Relaxed surfaces of NbInMoO7 (Pca21)

Miller indices refer to the conventional cell with roughly a = 5.7 Å, b = 17.1 Å, c = 5.1 Å. A slab's termination, or an adsorbate's site, needn't be the most stable one. Unless it was free, the lattice is the bulk crystal's, which may come from another functional.

A (010) slab (4 In, 4 Mo, 4 Nb and 28 O atoms), relaxed in r2SCAN+rVV10:
40
Lattice="5.0338 0 0 0 5.6676 0 0 0 29.2076" pbc="T T F"
O 1.934 0.694 7.384
O 4.451 2.139 7.384
O 2.075 3.654 7.611
O 4.592 4.847 7.611
Mo 3.669 3.219 8.388
Mo 1.152 5.282 8.388
O 0.562 0.821 9.759
O 3.079 2.012 9.759
O 5.015 3.826 9.758
O 2.498 4.676 9.758
In 3.851 0.216 10.714
In 1.334 2.618 10.714
O 2.184 0.789 12.159
O 4.701 2.044 12.159
O 2.271 3.666 12.425
O 4.788 4.835 12.425
Nb 3.906 3.168 13.318
Nb 1.389 5.334 13.318
O 0.498 3.558 14.521
O 3.015 4.943 14.521
O 0.498 0.724 14.686
O 3.015 2.11 14.686
Nb 3.906 0.334 15.889
Nb 1.389 2.5 15.889
O 2.271 0.832 16.782
O 4.788 2.001 16.782
O 2.184 3.623 17.049
O 4.701 4.878 17.049
In 3.851 3.05 18.494
In 1.334 5.451 18.494
O 5.015 0.992 19.449
O 2.498 1.842 19.449
O 0.562 3.655 19.449
O 3.079 4.846 19.449
Mo 3.669 0.386 20.82
Mo 1.152 2.448 20.82
O 2.075 0.821 21.597
O 4.592 2.013 21.597
O 1.934 3.528 21.824
O 4.451 4.973 21.824

A (010) slab (8 In, 8 Mo, 8 Nb and 56 O atoms), relaxed in r2SCAN+rVV10 with the first 44 atoms held:
80
Lattice="5.0338 0 0 0 5.6676 0 0 0 46.2897" pbc="T T F"
O 0.499 3.558 14.521
O 3.016 4.943 14.521
O 0.499 0.724 14.686
O 3.016 2.11 14.686
Nb 3.908 0.334 15.889
Nb 1.391 2.5 15.889
O 2.273 0.833 16.782
O 4.79 2.001 16.782
O 2.185 3.624 17.048
O 4.702 4.878 17.048
In 3.852 3.051 18.492
In 1.335 5.45 18.492
O 5.016 0.991 19.446
O 2.5 1.843 19.446
O 0.565 3.654 19.446
O 3.082 4.847 19.446
Mo 3.668 0.389 20.817
Mo 1.151 2.445 20.817
O 2.065 0.814 21.584
O 4.581 2.02 21.584
O 1.934 3.529 21.818
O 4.45 4.972 21.818
O 1.934 0.696 24.472
O 4.45 2.138 24.472
O 2.065 3.647 24.706
O 4.581 4.854 24.706
Mo 3.668 3.222 25.473
Mo 1.151 5.279 25.473
O 0.565 0.82 26.843
O 3.082 2.014 26.843
O 5.016 3.825 26.843
O 2.5 4.677 26.843
In 3.852 0.217 27.798
In 1.335 2.616 27.798
O 2.185 0.79 29.242
O 4.702 2.044 29.242
O 2.273 3.666 29.508
O 4.79 4.835 29.508
Nb 3.908 3.168 30.401
Nb 1.391 5.334 30.401
O 0.499 3.558 31.603
O 3.016 4.943 31.603
O 0.499 0.724 31.768
O 3.016 2.11 31.768
O 1.934 0.694 7.384
O 4.451 2.139 7.384
O 2.075 3.654 7.611
O 4.592 4.847 7.611
Mo 3.669 3.219 8.388
Mo 1.152 5.282 8.388
O 0.562 0.821 9.759
O 3.079 2.012 9.759
O 5.015 3.826 9.758
O 2.498 4.676 9.758
In 3.851 0.216 10.714
In 1.334 2.618 10.714
O 2.184 0.789 12.159
O 4.701 2.044 12.159
O 2.271 3.666 12.425
O 4.788 4.835 12.425
Nb 3.906 3.168 13.318
Nb 1.389 5.334 13.318
Nb 3.906 0.334 32.972
Nb 1.389 2.5 32.972
O 2.271 0.832 33.864
O 4.788 2.001 33.864
O 2.184 3.623 34.131
O 4.701 4.878 34.131
In 3.851 3.05 35.576
In 1.334 5.451 35.576
O 5.015 0.992 36.531
O 2.498 1.842 36.531
O 0.562 3.655 36.531
O 3.079 4.846 36.531
Mo 3.669 0.386 37.902
Mo 1.152 2.448 37.902
O 2.075 0.821 38.679
O 4.592 2.013 38.679
O 1.934 3.528 38.906
O 4.451 4.973 38.906
